Relaxed structures from a DFT study of the aqueous oxidation of the Si-Si bond of Si(GeH3)(SiH3)(OH)-SiH3 (a cluster model of SiGe) by H2O2; 3 further explicit waters, multistep oxidation

They can include metastable forms and fragments. Learned potentials proposed many of the starting structures.

The reactants' complex (1 Ge, 18 H, 6 O and 3 Si atoms, singlet), relaxed in B3LYP-D4 in a continuum of water:
28
pbc="F F F"
O -1.196 0.628 0.59
Si 0.133 -0.112 1.294
Si 0.678 0.975 3.311
Ge 2.058 0.011 -0.137
Si -0.458 -2.34 1.733
O -2.533 -0.455 -1.474
O -1.605 -0.339 -2.569
O -0.775 3.087 -0.289
O -0.162 -2.595 -2.377
O -0.065 1.968 -2.659
H -1.073 1.588 0.324
H 1.867 0.328 3.93
H -0.45 0.916 4.28
H 1 2.406 3.059
H 1.807 -0.613 -1.526
H 3.248 -0.73 0.511
H 2.477 1.481 -0.359
H -1.611 -2.402 2.671
H 0.704 -3.022 2.364
H -0.823 -3.073 0.493
H -2.033 -0.054 -0.71
H -1.073 -1.183 -2.506
H -0.007 3.493 0.142
H -0.448 2.781 -1.175
H -0.595 -3.218 -1.772
H 0.655 -2.341 -1.917
H 0.862 1.686 -2.627
H -0.584 1.13 -2.606

The products' complex (1 Ge, 18 H, 6 O and 3 Si atoms, singlet), relaxed in B3LYP-D4 in a continuum of water:
28
pbc="F F F"
O 1.284 -0.27 -0.796
Si -0.009 -1.213 -0.379
Si -1.008 -1.906 -2.386
Ge 0.716 -2.989 1.067
Si -1.847 -0.143 1.921
O 0.9 1.799 -2.589
O -1.117 -0.275 0.438
O 0.484 2.932 1.455
O 2.381 1.002 1.237
O -1.082 2.424 -0.752
H 1.111 1.008 -2.04
H -0.044 -2.675 -3.215
H -2.177 -2.775 -2.088
H -1.476 -0.726 -3.162
H -0.477 -3.619 1.819
H 1.722 -2.466 2.114
H 1.407 -4.098 0.248
H -2.399 1.225 2.022
H -2.937 -1.141 2.031
H -0.848 -0.38 2.99
H 0.564 1.442 -3.425
H 0.836 3.834 1.416
H -1.29 1.517 -0.465
H -0.081 2.835 0.647
H 2.337 0.459 2.039
H 1.767 0.182 -0.038
H 1.713 1.726 1.374
H -0.43 2.292 -1.481

An intermediate (1 Ge, 18 H, 6 O and 3 Si atoms, singlet), relaxed in B3LYP-D4 in a continuum of water:
28
pbc="F F F"
O 0.975 0.913 -0.772
Si -0.111 -0.39 -1.076
Si -1.8 -0.138 -2.689
Ge 1.502 -1.427 -2.763
Si -0.108 -2.406 0.15
O -1.39 1.779 0.17
O -1.135 0.349 0.331
O -1.111 2.433 3.901
O 2.165 0.942 1.701
O -0.151 0.375 2.644
H 1.631 1.083 -1.464
H -1.341 0.721 -3.819
H -2.098 -1.479 -3.267
H -3.087 0.43 -2.198
H 0.863 -2.386 -3.816
H 2.653 -2.291 -2.153
H 2.276 -0.388 -3.642
H -1.127 -2.561 1.227
H -0.3 -3.524 -0.816
H 1.228 -2.595 0.784
H -0.494 2.106 -0.054
H -1.778 2.2 4.568
H 2.806 0.216 1.758
H -1.576 3.013 3.276
H 1.847 0.94 0.763
H 0.821 0.593 2.401
H -0.537 1.171 3.145
H -0.623 0.323 1.709
